Relaxed surfaces of Cs3AlGa2Te6 (I-4m2)

Miller indices refer to the conventional cell with roughly a = 4.3 Å, c = 47.3 Å. A slab's termination, or an adsorbate's site, needn't be the most stable one. Unless it was free, the lattice is the bulk crystal's, which may come from another functional.

A (1 1 16) slab (5 Al, 15 Cs, 10 Ga and 30 Te atoms), relaxed in r2SCAN+rVV10 with the first 23 atoms held:
60
Lattice="6.0281 0 0 3.0141 33.8338 0 0 0 26.66" pbc="T T F"
Cs 3.014 0.368 11.44
Te 6.028 26.021 11.721
Al 7.535 28.196 11.783
Te 6.028 30.372 11.845
Cs 6.028 22.191 12.127
Te 6.028 14.019 12.419
Ga 1.507 16.197 12.483
Te 6.028 18.375 12.548
Cs 6.028 10.205 12.84
Te 6.028 2.035 13.133
Ga 1.507 4.213 13.198
Te 6.028 6.391 13.262
Cs 3.014 32.054 13.554
Te 3.014 23.873 13.836
Al 4.521 26.048 13.898
Te 3.014 28.224 13.959
Cs 3.014 20.043 14.241
Te 3.014 11.871 14.533
Ga 4.521 14.049 14.597
Te 3.014 16.227 14.662
Cs 3.014 8.057 14.955
Te 6.028 33.721 15.248
Ga 4.521 2.065 15.312
Te 5.809 18.276 8.128
Te 6.345 22.645 8.183
Cs 6.005 14.64 8.478
Te 5.768 6.414 8.834
Ga 7.091 20.404 8.796
Te 6.297 10.786 8.899
Cs 5.951 2.64 9.198
Ga 1.041 8.507 9.514
Cs 3.289 24.506 9.482
Te 2.794 28.299 9.505
Te 3.204 32.692 9.633
Al 4.047 30.408 10.173
Te 2.931 16.089 10.288
Ga 4.465 18.248 10.369
Te 3.067 20.463 10.444
Cs 3.186 12.269 10.65
Te 2.9 4.177 10.96
Ga 4.465 6.268 11.111
Te 3.035 8.514 11.172
Te 2.947 4.215 15.416
Cs 6.166 29.924 15.661
Te 6.054 21.736 15.96
Al 7.5 23.984 15.985
Ga 1.079 11.802 16.232
Te 5.929 26.079 16.154
Cs 6.166 18.013 16.329
Te 6.207 9.603 16.88
Te 5.881 13.984 16.897
Ga 4.075 33.69 16.944
Cs 5.992 5.63 17.113
Te 3.287 31.426 17.549
Te 5.78 1.957 17.613
Al 4.065 21.724 17.607
Cs 2.972 27.558 17.843
Te 3.292 19.421 18.213
Te 2.759 23.809 18.288
Cs 2.905 15.695 18.446

A (1 1 16) slab (10 Al, 30 Cs, 20 Ga and 60 Te atoms), relaxed in r2SCAN+rVV10 with the first 42 atoms held:
120
Lattice="6.0281 0 0 0 67.6677 0 0 0 26.9518" pbc="T T F"
Cs 0 7.689 11.705
Cs 3.014 41.523 11.705
Te 3.014 33.352 11.997
Te 0 67.186 11.997
Ga 1.507 1.696 12.061
Te 0 3.874 12.126
Ga 4.521 35.53 12.061
Te 3.014 37.708 12.126
Cs 3.014 29.538 12.419
Cs 0 63.372 12.419
Te 3.014 21.368 12.712
Te 0 55.201 12.712
Ga 4.521 23.546 12.776
Te 3.014 25.724 12.84
Ga 1.507 57.379 12.776
Te 0 59.557 12.84
Cs 3.014 17.552 13.132
Cs 0 51.386 13.132
Te 3.014 9.371 13.414
Te 0 43.205 13.414
Al 4.521 11.547 13.476
Te 3.014 13.722 13.538
Al 1.507 45.381 13.476
Te 0 47.556 13.538
Cs 3.014 5.541 13.82
Cs 0 39.375 13.82
Te 0 31.204 14.111
Te 3.014 65.038 14.111
Te 3.014 1.726 14.24
Ga 1.507 33.382 14.176
Te 0 35.56 14.24
Ga 4.521 67.216 14.176
Cs 0 27.39 14.533
Cs 3.014 61.224 14.533
Te 0 19.22 14.826
Te 3.014 53.053 14.826
Ga 1.507 21.398 14.89
Ga 4.521 55.231 14.89
Te 0 23.576 14.955
Te 3.014 57.409 14.955
Cs 0 15.404 15.247
Cs 3.014 49.238 15.247
Cs 5.918 -0.001 8.189
Te 2.791 25.619 8.411
Te 5.742 59.641 8.384
Te 3.314 29.987 8.472
Te 0.275 64.012 8.455
Cs 2.982 22.015 8.795
Cs 5.974 55.827 8.831
Te 2.784 13.722 9.111
Ga 4.076 27.753 9.074
Te 5.795 47.578 9.106
Ga 1.047 61.695 9.081
Te 3.28 18.103 9.181
Te 0.272 51.974 9.169
Cs 2.963 10.023 9.506
Cs 5.976 43.837 9.489
Te 2.863 1.774 9.757
Te 3.193 6.159 9.802
Al 4.069 15.839 9.778
Cs 0.242 31.878 9.829
Te 5.794 35.632 9.779
Al 1.051 49.693 9.77
Te 0.192 40.004 9.868
Cs 3.164 65.369 10.312
Ga 4.088 3.94 10.432
Ga 1.035 37.739 10.45
Te 2.898 57.355 10.507
Te 5.943 23.431 10.579
Ga 1.455 25.6 10.657
Te 0.047 27.801 10.729
Ga 4.484 59.42 10.701
Te 3.033 61.693 10.723
Cs 0.157 19.641 10.955
Cs 3.161 53.458 11.005
Te 5.942 11.491 11.258
Te 2.926 45.33 11.254
Al 1.461 13.613 11.378
Te 0.027 15.834 11.448
Al 4.476 47.448 11.379
Te 3.039 49.677 11.433
Te 0.027 7.26 15.504
Te 3.039 41.084 15.519
Al 1.461 9.48 15.574
Al 4.476 43.313 15.573
Te 5.942 11.603 15.693
Te 2.926 45.431 15.698
Cs 3.161 37.303 15.946
Cs 0.157 3.452 15.997
Te 3.033 29.068 16.229
Te 0.047 62.96 16.223
Ga 4.484 31.341 16.25
Ga 1.455 65.162 16.295
Te 2.898 33.407 16.445
Te 5.943 67.331 16.372
Ga 4.088 19.154 16.52
Ga 1.035 53.022 16.502
Cs 3.164 25.392 16.64
Te 3.193 16.935 17.149
Te 0.192 50.757 17.084
Cs 0.242 58.884 17.123
Al 4.069 7.255 17.173
Te 2.863 21.319 17.195
Al 1.051 41.068 17.182
Te 5.794 55.129 17.173
Cs 2.963 13.07 17.446
Cs 5.976 46.924 17.463
Te 3.28 4.99 17.77
Te 2.784 9.371 17.84
Te 0.272 38.788 17.783
Te 5.795 43.184 17.845
Ga 1.047 29.066 17.871
Ga 4.076 63.008 17.878
Cs 5.974 34.934 18.121
Cs 2.982 1.079 18.157
Te 0.275 26.75 18.497
Te 3.314 60.774 18.48
Te 2.791 65.142 18.541
Te 5.742 31.121 18.568
Cs 5.918 23.094 18.763
